Relaxed surfaces of Gd2Hf2O7 (Fd-3m)

Miller indices refer to the conventional cell with roughly a = 10.5 Å. A slab's termination, or an adsorbate's site, needn't be the most stable one. Unless it was free, the lattice is the bulk crystal's, which may come from another functional.

A (111) slab (24 Gd, 24 Hf and 84 O atoms), relaxed in r2SCAN with the first 57 atoms held:
132
Lattice="12.9039 0 0 6.452 11.1751 0 0 0 27.5459" pbc="T T F"
Hf 0 0 11.729
Hf 6.452 0 11.729
Hf 3.226 1.863 11.729
Gd 9.678 1.863 11.729
Hf 6.452 3.725 11.729
Hf 12.904 3.725 11.729
Gd 3.226 5.588 11.729
Hf 9.678 5.588 11.729
Hf 6.452 7.45 11.729
Hf 12.904 7.45 11.729
Gd 9.678 9.313 11.729
Hf 16.13 9.313 11.729
O 1.983 0.29 12.252
O 12.163 1.863 12.252
O 1.983 3.435 12.252
O 8.435 4.015 12.252
O 5.711 5.588 12.252
O 8.435 7.16 12.252
O 14.887 7.74 12.252
O 12.163 9.313 12.252
O 14.887 10.885 12.252
O 6.285 0.29 13.773
O 3.561 1.863 13.773
O 6.285 3.435 13.773
O 12.737 4.015 13.773
O 10.013 5.588 13.773
O 12.737 7.16 13.773
O 6.285 7.74 13.773
O 16.465 9.313 13.773
O 6.285 10.885 13.773
O 9.678 1.863 14.01
O 3.226 5.588 14.01
O 9.678 9.313 14.01
Gd 2.151 0 14.77
Gd 8.603 0 14.77
Hf 5.377 1.863 14.77
Gd 11.829 1.863 14.77
Gd 2.151 3.725 14.77
Gd 8.603 3.725 14.77
Gd 5.377 5.588 14.77
Hf 11.829 5.588 14.77
Gd 8.603 7.45 14.77
Gd 15.055 7.45 14.77
Hf 5.377 9.313 14.77
Gd 11.829 9.313 14.77
O 1.075 1.863 15.53
O 7.527 5.588 15.53
O 13.979 9.313 15.53
O 4.469 0.29 15.767
O 7.193 1.863 15.767
O 4.469 3.435 15.767
O 10.921 4.015 15.767
O 13.644 5.588 15.767
O 10.921 7.16 15.767
O 4.469 7.74 15.767
O 7.193 9.313 15.767
O 17.373 10.885 15.767
O 2.134 0.152 7.752
O 2.134 3.572 7.751
O 5.517 5.649 7.752
O 8.479 7.359 7.751
O 14.931 7.541 7.752
O 11.969 9.251 7.752
O 5.386 1.862 8.064
O 11.824 5.579 8.064
O 18.276 9.32 8.064
Hf 1.404 1.862 8.555
Hf 7.363 5.873 8.555
Hf 13.814 9.027 8.555
Gd 4.357 3.793 8.67
Gd 14.01 5.504 8.67
Gd 10.666 7.435 8.67
Gd 17.118 7.464 8.669
Gd 7.559 9.395 8.67
Gd 10.81 11.106 8.669
Gd 7.331 1.862 8.991
Gd 10.851 3.895 8.991
Gd 17.303 11.005 8.991
O 9.678 1.862 9.112
O 3.226 5.587 9.528
O 9.678 9.312 9.528
O 12.981 0.458 9.564
O 12.981 3.268 9.564
O 6.81 4.02 9.564
O 9.244 5.426 9.564
O 15.695 9.475 9.564
O 13.261 10.88 9.564
O 2.906 1.862 9.702
O 6.612 7.173 9.702
O 13.064 7.727 9.702
O 4.522 0.325 11.112
O 4.522 3.401 11.112
O 13.589 5.558 11.112
O 10.923 7.097 11.112
O 17.376 7.804 11.112
O 7.137 9.342 11.112
O 7.212 1.862 11.203
O 10.911 3.998 11.203
O 17.363 10.902 11.203
O 8.664 0.107 17.057
O 11.705 1.862 17.057
O 8.664 3.618 17.057
O 2.212 3.83 17.06
O 5.255 5.588 17.06
O 15.115 7.345 17.06
O 8.663 7.555 17.06
O 11.707 9.312 17.06
O 8.664 11.07 17.06
Gd 1.075 1.862 17.717
Gd 7.527 5.587 17.717
Gd 13.979 9.311 17.717
Hf 10.699 0.093 17.778
Hf 7.634 1.862 17.778
Hf 10.7 3.632 17.778
Hf 4.247 3.818 17.777
Hf 14.087 5.587 17.777
Hf 4.248 7.357 17.777
Hf 10.699 7.543 17.777
Hf 7.635 9.312 17.777
Hf 10.7 11.082 17.777
O 6.244 0.361 18.281
O 3.643 1.862 18.282
O 6.245 3.364 18.281
O 12.695 4.085 18.281
O 10.094 5.587 18.281
O 12.695 7.089 18.282
O 6.243 7.812 18.282
O 16.546 9.313 18.281
O 6.243 10.815 18.281
O 3.226 5.587 18.65
O 9.678 9.312 18.65
O 9.678 1.863 18.651
